Relaxed structures: amorphous Si64N36 at 2.550 g/cm³

A learned potential made each cell by melting and quenching, and DFT then relaxed it at 0 K.

A cell of the glass, at a fixed density (36 N and 64 Si atoms), relaxed in r2SCAN+rVV10:
100
Lattice="11.4442 0 0 0 11.4442 0 0 0 11.4442" pbc="T T T"
Si 2.325 10.036 0.081
Si 4.861 4.069 0.179
N 5.071 9.028 0.375
N 8.933 4.108 0.813
Si 6.759 9.372 0.822
Si 8.544 5.784 0.86
N 7.207 11.028 1.027
Si 5.387 2 1.07
Si 4.576 7.456 1.096
N 9.683 8.965 1.08
Si 6.197 5.73 1.2
Si 2.434 5.996 1.176
Si 11.235 1.691 1.346
Si 11.147 9.882 1.297
Si 3.42 0.501 1.586
Si 2.09 8.248 1.757
N 10.861 0.016 1.859
Si 1.88 2.098 2.299
N 9.122 6.529 2.367
N 7.174 8.627 2.383
N 0.605 8.899 2.432
N 10.042 2.197 2.487
Si 9.088 3.581 2.486
Si 8.899 8.249 2.48
Si 7.469 0.178 2.683
Si 6.99 2.493 2.797
Si 9.759 0.585 3.132
Si 2.507 4.254 3.064
Si 5.898 7.97 3.507
Si 3.617 8.639 3.547
Si 6.162 5.63 3.631
Si 9.961 5.568 3.603
Si 0.018 8.199 3.913
N 9.763 8.709 3.935
Si 3.598 10.965 3.889
N 0.048 6.45 3.951
Si 5.807 0.129 4.406
N 1.305 4.108 4.475
Si 4.413 4.323 4.487
Si 1.138 2.359 4.591
Si 5.805 2.448 4.745
Si 10.699 1.042 5.303
N 9.397 5.378 5.293
Si 0.874 5.607 5.274
N 0.93 8.675 5.363
Si 8.875 8.848 5.423
Si 7.728 5.761 5.486
Si 2.526 8.067 5.65
N 7.764 7.508 5.728
Si 2.082 0.433 5.793
N 2.342 6.364 5.845
Si 6.311 8.571 5.76
Si 7.391 10.643 5.862
N 0.393 11.283 5.902
Si 3.61 5.331 6.504
Si 7.086 2.934 6.602
Si 0.169 9.706 6.563
N 10.047 9.035 6.709
N 7.106 4.72 6.791
Si 10.453 5.409 6.766
Si 9.195 1.918 7
N 3.236 8.754 7.141
N 4.837 6.306 7.314
N 2.731 0.128 7.434
Si 4.785 8.019 7.464
Si 6.146 5.383 8.083
N 9.799 6.503 8.053
Si 9.543 8.227 8.134
Si 5.582 1.852 8.204
Si 10.432 3.475 8.217
N 0.832 9.673 8.195
Si 2.515 9.983 8.206
Si 7.672 10.451 8.178
Si 3.274 1.601 8.265
Si 2.858 3.975 8.313
N 7.894 8.711 8.293
Si 9.083 0.684 9.043
N 5.271 8.287 9.117
N 7.223 6.235 9.166
Si 5.053 3.78 9.318
N 10.759 0.303 9.387
Si 8.929 5.768 9.402
Si 6.92 7.913 9.447
Si 5.981 11.344 9.421
N 9.354 4.111 9.513
Si 11.33 10.121 9.623
N 10.146 8.882 9.651
Si 0.197 1.822 9.775
N 3.036 9.825 9.903
Si 4.717 9.55 10.158
N 8.368 1.626 10.465
Si 2.458 1.802 10.497
Si 2.63 4.303 10.757
Si 9.297 3.076 10.918
N 9.279 6.563 10.931
N 7.528 8.602 10.927
Si 9.246 8.306 11.005
Si 6.983 0.84 11.228
N 10.861 2.383 11.25
N 0.609 10.051 11.232

A cell of the glass, at a fixed density (36 N and 64 Si atoms), relaxed in r2SCAN+rVV10:
100
Lattice="11.4442 0 0 0 11.4442 0 0 0 11.4442" pbc="T T T"
Si 10.445 9.22 0.004
Si 1.333 3.799 0.204
N 10.395 6.175 0.244
N 4.121 7.6 0.241
Si 0.033 1.666 0.433
Si 3.914 4.222 0.521
N 1.748 6.928 0.524
Si 7.916 3.1 0.65
Si 5.348 6.373 0.66
Si 5.525 11.032 0.716
Si 5.582 2.087 0.778
Si 8.802 6.092 1.038
Si 0.183 6.903 1.223
Si 2.965 7.741 1.515
N 11.188 8.589 1.525
Si 7.162 9.547 1.731
N 2.464 9.352 1.831
Si 3.354 10.859 1.765
Si 9.961 2.823 1.98
Si 1.436 0.778 2.102
Si 0.474 4.238 2.352
Si 4.376 3.133 2.558
Si 6.412 7.473 2.646
Si 0.887 9.366 2.627
N 0.438 5.965 2.688
N 3.142 6.887 3.028
N 0.59 11.004 3.07
Si 2.126 2.681 3.305
Si 8.482 10.761 3.362
Si 4.344 0.072 3.793
Si 1.553 6.683 3.782
Si 9.208 1.592 3.887
Si 8.362 6.748 3.893
Si 4.541 7.446 3.984
N 1.057 8.334 4.029
N 9.827 10.022 4.237
Si 11.186 11.081 4.591
Si 6.5 11.179 4.617
Si 5.375 3.55 4.679
N 10.566 1.195 5.034
Si 3.608 1.975 5.013
Si 7.17 1.953 5.14
Si 4.428 9.578 5.1
Si 9.378 8.628 5.155
N 1.617 5.849 5.272
Si 5.265 5.898 5.604
Si 0.863 8.703 5.707
N 0.742 10.418 5.837
N 10.775 8.015 6.116
Si 7.572 6.167 6.209
N 0.787 3.197 6.443
Si 0.637 4.887 6.402
N 3.228 1.458 6.624
Si 10.985 1.948 6.562
Si 2.508 6.466 6.655
N 2.188 8.159 6.748
N 10.458 5.329 6.763
N 4.147 6.088 6.944
Si 5.891 9.974 6.884
N 7.813 4.691 7.112
Si 8.216 9.115 7.136
N 9.589 2.598 7.332
Si 10.178 6.977 7.345
N 8.442 7.293 7.286
Si 8.005 1.749 7.359
Si 1.917 2.261 7.427
Si 4.064 0.182 7.525
Si 1.036 10.89 7.493
N 0.643 1.087 7.614
Si 9.429 4.285 7.65
N 1.591 5.471 7.686
N 2.694 10.613 8.015
Si 6.904 3.728 8.229
Si 2.897 8.896 8.231
Si 9.758 10.621 8.33
N 11.43 9.882 8.428
N 5.241 4.053 8.477
Si 4.69 5.703 8.546
N 4.937 1.188 8.741
Si 5.221 8.573 8.654
N 2.663 3.088 8.786
Si 6.619 0.606 8.981
N 5.824 6.93 8.982
N 10.884 7.09 8.951
Si 2.057 4.709 9.101
Si 4.344 2.75 9.259
N 9.56 4.687 9.36
Si 0.236 8.56 9.514
N 1.983 8.285 9.583
N 3.348 5.736 9.67
Si 10.783 5.691 10.029
Si 8.013 4.519 10.186
N 0.796 4.753 10.244
Si 6.344 10.031 10.157
Si 6.928 6.645 10.391
Si 2.786 7.131 10.596
Si 10.003 0.042 10.721
Si 7.919 1.077 10.915
N 4.623 2.901 10.97
Si 8.092 8.653 11.136

A cell of the glass, at a fixed density (36 N and 64 Si atoms), relaxed in r2SCAN+rVV10:
100
Lattice="11.4442 0 0 0 11.4442 0 0 0 11.4442" pbc="T T T"
N 4.197 2.389 0.04
Si 4.437 7.811 0.002
Si 1.861 9.54 0.087
N 4.255 6.034 0.185
Si 9.206 1.14 0.438
Si 0.791 6.747 0.39
Si 0.752 0.927 0.529
Si 9.896 7.062 0.747
N 1.788 11.055 0.916
N 1.623 5.328 1.015
N 1.557 2.413 1.083
N 1.535 8.156 1.086
Si 0.598 3.895 1.212
Si 7.77 2.899 1.349
N 10.68 0.69 1.379
Si 6.382 7.958 1.369
Si 3.26 2.423 1.535
Si 3.276 5.473 1.532
Si 8.922 5.053 1.663
Si 7.551 9.819 2.068
N 3.701 3.968 2.329
Si 9.693 8.933 2.332
Si 2.374 11.092 2.544
N 3.499 1.021 2.637
N 3.388 6.822 2.675
N 6.191 6.834 2.729
Si 2.215 8.11 2.681
Si 10.765 11.096 2.812
Si 10.796 4.661 2.994
N 3.138 9.587 2.968
Si 7.781 6.257 3.315
N 0.93 10.935 3.534
Si 6.928 2.983 3.551
N 6.362 1.292 3.672
Si 4.775 3.937 3.743
Si 4.78 6.878 3.722
N 0.995 8.08 3.909
Si 4.655 1.099 3.974
Si 7.369 11.306 3.967
Si 11.293 6.749 4.225
Si 9.207 7.841 4.364
Si 3.739 9.653 4.568
Si 9.521 0.228 4.718
N 4.788 5.431 4.686
N 4.268 2.606 4.756
N 4.698 8.231 4.822
Si 0.887 9.637 4.808
N 4.61 11.082 4.893
Si 8.056 4.714 5.034
Si 10.263 3.905 5.086
N 2.408 9.696 5.692
Si 6.131 10.821 5.857
Si 9.308 2.092 6.087
Si 0.306 5.389 6.081
Si 5.636 8.49 6.266
Si 4.283 2.922 6.444
Si 5.07 5.637 6.397
Si 10.486 10.222 6.362
Si 7.994 6.431 6.833
N 6.248 6.921 6.757
Si 2.444 4.555 6.945
N 5.453 4.118 7.079
N 3.578 5.997 7.256
Si 2.717 9.622 7.364
Si 5.556 1.078 7.589
Si 9.305 8.506 7.599
N 4.419 8.851 7.583
Si 10.824 1.544 7.715
N 11.135 11.216 7.79
Si 10.522 5.969 7.993
N 2.073 8.215 8.148
N 8.801 5.543 8.193
Si 3.549 7.369 8.236
N 2.376 11.011 8.323
N 10.676 7.708 8.364
Si 1.528 3.332 8.711
Si 5.221 3.852 8.836
Si 3.745 0.435 8.984
Si 5.582 8.977 9.104
Si 0.703 8.063 9.187
Si 0.786 11.025 9.151
Si 6.985 2.416 9.261
Si 7.871 9.194 9.513
Si 8.245 4.671 9.616
Si 0.442 5.126 9.598
N 4.77 7.388 9.635
Si 3.471 2.579 9.822
Si 10.411 1.893 9.97
N 1.126 6.693 10.144
N 0.787 9.543 10.129
Si 5.351 5.722 10.249
N 0.451 0.867 10.284
N 7.092 5.797 10.41
Si 4.675 10.541 10.583
Si 10.337 4.064 10.877
Si 7.857 7.312 11.015
N 5.925 0.1 11.323
Si 5.917 1.891 11.343
N 3.566 9.32 11.286
Si 7.579 10.854 11.431

A cell of the glass, at a fixed density (36 N and 64 Si atoms), relaxed in r2SCAN+rVV10:
100
Lattice="11.4442 0 0 0 11.4442 0 0 0 11.4442" pbc="T T T"
N 6.018 3.376 0.124
Si 0.592 2.53 0.368
Si 0.676 8.351 0.376
Si 0.134 5.334 0.758
Si 8.133 1.648 0.919
N 3.505 3.152 0.995
Si 10.365 1.183 1.141
Si 5.685 8.596 1.349
Si 11.304 10.475 1.324
Si 4.852 6.383 1.387
Si 8.012 8.994 1.502
Si 2.221 10.545 1.524
Si 6.488 3.794 1.747
N 1.633 5.315 1.662
N 8.097 3.187 1.84
Si 2.047 3.659 1.79
N 10.411 4.914 1.961
Si 7.301 11.201 2.196
N 6.07 5.444 2.305
Si 3.99 2.285 2.474
Si 1.638 8.465 2.463
Si 9.567 3.539 2.637
Si 2.695 6.402 2.586
N 10.382 2.019 2.735
N 5.59 2.76 2.841
Si 3.395 0.067 3.248
Si 5.318 10.067 3.179
N 2.73 3.232 3.299
Si 10.276 5.777 3.486
Si 11.133 9.48 3.487
Si 8.903 8.801 3.753
Si 10.424 0.935 4.056
Si 5.929 5.654 4.109
N 9.477 4.343 4.152
Si 8.394 11.206 4.243
Si 5.676 3.382 4.442
N 4.806 6.9 4.676
Si 2.768 3.5 4.96
N 7.411 5.859 5.038
Si 3.092 6.476 5.003
N 7.184 2.994 5.221
Si 5.287 8.538 5.196
N 4.318 2.791 5.308
Si 8.26 4.349 5.351
Si 2.112 11.309 5.371
Si 8.072 7.384 5.547
Si 0.533 1.615 5.636
N 1.211 3.173 5.634
N 2.762 5.014 5.834
Si 0.069 10.18 5.755
Si 7.504 1.362 5.862
N 2.396 7.663 6.136
N 6.792 8.41 6.072
N 0.141 5.869 6.583
N 6.001 1.087 6.671
Si 1.289 4.545 6.706
N 11.276 8.819 6.846
Si 3.533 8.924 6.776
Si 4.81 2.359 6.884
N 8.962 4.363 6.934
N 9.11 7.181 6.95
Si 10.39 0.711 6.95
N 8.792 1.573 6.988
Si 0.911 7.424 7.025
Si 9.967 5.705 7.326
Si 3.229 11.391 7.395
N 3.401 1.766 7.649
Si 6.96 9.281 7.561
Si 9.772 8.625 7.747
Si 5.564 11.163 7.694
N 8.625 9.923 7.787
Si 8.669 3.009 8.036
N 1.324 3.902 8.347
Si 5.525 3.922 8.564
N 1.04 7.323 8.782
Si 2.619 2.727 8.853
N 7.165 3.162 8.993
N 10.393 5.482 8.991
Si 4.138 8.149 9.044
N 10.054 2.783 9.052
Si 10.542 1.069 9.229
Si 2.046 10.666 9.226
Si 11.26 4.02 9.337
N 9.979 8.214 9.443
Si 8.647 10.91 9.37
N 4.074 3.461 9.586
Si 6.75 8.004 9.602
Si 5.258 6.155 9.666
Si 11.045 6.902 9.69
Si 6.374 0.097 9.846
Si 1.916 8.478 9.78
Si 1.323 1.204 10.095
Si 6.907 2.295 10.525
Si 8.754 8.893 10.571
Si 5.278 9.649 10.732
N 0.21 4.064 11.013
Si 3.428 11.171 11.045
Si 4.412 3.886 11.209
N 4.6 5.642 11.259
N 11.319 6.824 11.386

A cell of the glass, at a fixed density (36 N and 64 Si atoms), relaxed in r2SCAN+rVV10:
100
Lattice="11.4442 0 0 0 11.4442 0 0 0 11.4442" pbc="T T T"
Si 7.943 0.616 0.368
N 9.562 1.585 0.482
N 9.864 8.138 0.514
Si 1.727 1.422 0.573
Si 11.019 0.414 0.668
N 1.627 5.202 0.702
Si 4.918 3.833 0.76
Si 3.165 10.993 0.827
Si 0.037 4.476 0.875
N 10.06 5.438 0.86
Si 6.621 5.478 0.89
N 8.31 10.502 1.039
Si 2.474 8.747 1.389
N 7.28 1.705 1.508
Si 2.935 4.608 1.83
Si 8.701 4.823 1.781
Si 8.775 2.501 1.856
Si 5.813 2.28 2.32
Si 10.128 8.209 2.255
N 0.052 3.693 2.385
Si 1.562 2.77 2.501
Si 4.618 0.324 2.62
Si 5.954 6.85 2.692
Si 8.743 9.994 2.701
Si 4.047 8.128 3.015
Si 0.783 8.843 3.022
Si 11.345 11.047 3.008
N 9.255 5.094 3.427
N 9.391 2.295 3.459
N 7.379 9.62 3.637
Si 10.322 3.747 3.651
Si 4.087 5.795 3.706
N 9.716 11.06 3.684
Si 9.653 6.689 3.973
Si 6.321 10.919 4.062
Si 1.19 1.209 4.154
Si 7.096 8.078 4.397
Si 3.334 0.633 4.623
Si 9.105 0.972 4.556
N 7.376 0.788 4.694
Si 6.585 2.388 4.741
Si 4.782 9.38 4.922
N 10.968 6.515 5.124
N 8.502 7.396 5.073
Si 0.891 7.637 5.133
N 11.018 3.792 5.195
N 5.985 8.373 5.682
Si 4.521 2.231 5.827
Si 0.055 2.284 5.864
Si 4.351 4.534 5.89
N 9.93 1.448 6.08
Si 10.576 5.108 6.157
Si 3.329 10.383 6.272
Si 2.852 6.732 6.405
Si 7.476 3.853 6.535
N 8.827 5.098 6.584
N 2.848 4.965 6.693
Si 8.639 6.86 6.709
Si 1.254 9.501 6.727
N 5.935 4.689 6.882
N 1.098 2.721 7.171
Si 6.082 8.52 7.396
N 0.105 5.25 7.537
Si 9.149 1.419 7.626
N 7.766 2.469 7.736
Si 1.569 4.347 7.692
N 7.457 7.58 7.742
N 9.886 7.445 7.866
N 9.024 11.173 8.118
Si 4.192 1.729 8.158
Si 1.872 7.846 8.197
N 6.231 10.15 8.158
Si 4.601 10.878 8.247
Si 1.833 1.621 8.316
Si 4.391 7.217 8.328
Si 11.346 6.723 8.444
Si 5.702 5.197 8.58
Si 1.143 10.901 8.565
Si 8.583 7.805 8.992
Si 7.653 10.678 9.028
N 10.152 1.712 9.079
Si 10.445 11.403 9.215
N 1.959 4.44 9.434
Si 7.215 2.385 9.451
Si 5.069 3.237 9.776
N 8.316 9.269 9.873
Si 3.095 10.201 9.964
N 7.4 0.657 10.148
N 8.707 6.497 10.088
Si 1.412 2.929 10.205
Si 7.583 5.197 10.167
N 0.027 6.431 10.167
N 8.34 3.539 10.251
Si 3.098 7.803 10.257
Si 9.859 2.71 10.447
Si 1.692 5.87 10.508
N 10.413 10.777 10.84
N 11.308 3.454 10.916
Si 10.066 6.639 11.124
Si 9.23 9.591 11.304

A cell of the glass, at a fixed density (36 N and 64 Si atoms), relaxed in r2SCAN+rVV10:
100
Lattice="11.4442 0 0 0 11.4442 0 0 0 11.4442" pbc="T T T"
Si 0.698 3.539 0.106
Si 8.833 10.608 0.129
N 2.777 0.282 0.351
Si 8.703 1.81 0.436
Si 11.218 11.028 0.468
Si 11.008 7.275 0.613
Si 10.329 4.931 0.67
Si 1.849 7.874 1.017
Si 7.29 5.644 1.083
Si 3.483 5.937 1.198
Si 5.547 7.269 1.255
Si 5.929 10.444 1.286
N 7.7 10.662 1.536
Si 9.15 6.825 1.933
Si 3.231 0.553 1.975
N 5.559 8.882 2.028
N 4.991 0.289 2.145
Si 9.737 3.173 2.138
Si 1.269 3.056 2.326
N 2.63 2.049 2.792
Si 0.535 10.828 2.75
N 11.153 2.486 2.932
Si 1.933 5.244 2.886
N 2.311 10.808 2.867
Si 1.26 7.469 3.22
Si 8.198 10.677 3.233
Si 7.82 5.054 3.3
N 8.646 3.531 3.425
N 8.87 6.466 3.626
N 9.019 0.743 3.704
N 9.104 9.214 3.708
Si 5.61 0.617 3.768
Si 5.693 9.132 3.763
Si 10.791 1.016 3.875
Si 10.912 9.031 3.869
N 6.602 10.633 3.99
N 6.457 2.061 4.236
Si 8.182 2.143 4.356
N 6.49 4.992 4.388
Si 3.145 10.692 4.389
Si 3.196 2.147 4.478
N 6.59 7.851 4.467
Si 8.331 7.851 4.52
N 4.111 9.263 4.48
N 4.11 0.677 4.621
N 4.112 3.577 4.706
Si 3.125 7.84 4.701
Si 3.181 5.038 4.775
N 4.17 6.463 4.876
Si 5.784 3.51 4.953
Si 5.861 6.442 5.129
N 1.906 10.757 5.535
N 11.052 1.029 5.619
N 11.105 9.067 5.597
N 2.046 2.202 5.771
N 8.603 2.424 6.023
Si 1.22 0.738 6.212
N 2.151 5.047 6.188
N 8.711 7.714 6.199
N 2.207 7.97 6.159
Si 1.213 9.379 6.293
N 11.136 3.664 6.498
Si 10.211 2.168 6.622
Si 1.425 3.56 6.681
N 6.125 3.592 6.66
N 6.243 6.352 6.838
N 11.248 6.551 6.819
Si 10.307 8.065 6.755
Si 1.579 6.543 6.924
N 8.739 5.063 6.979
Si 7.816 3.546 7.092
Si 10.446 5.061 7.267
Si 7.917 6.613 7.282
Si 5.708 4.928 7.698
N 1.263 0.511 7.925
Si 6.278 10.991 8.084
N 1.625 3.344 8.405
Si 0.995 10.234 8.384
Si 10.254 9.423 8.719
Si 9.567 1.569 8.894
N 10.747 4.906 8.986
Si 1.558 1.743 9.129
Si 2.34 6.596 9.145
Si 8.458 10.96 9.166
Si 7.878 3.281 9.424
Si 0.967 4.621 9.493
Si 2.755 9.101 9.493
Si 4.408 5.438 9.561
Si 8.053 6.933 9.633
Si 5.224 9.457 9.665
Si 9.32 4.985 10.039
Si 5.602 0.598 10.136
Si 5.814 7.239 10.328
Si 3.394 1.43 10.556
Si 11.164 1.606 10.659
Si 9.484 8.452 10.697
N 5.561 10.506 11.073
Si 6.518 2.564 11.189
Si 4.3 3.768 11.272
Si 1.953 10.125 11.442
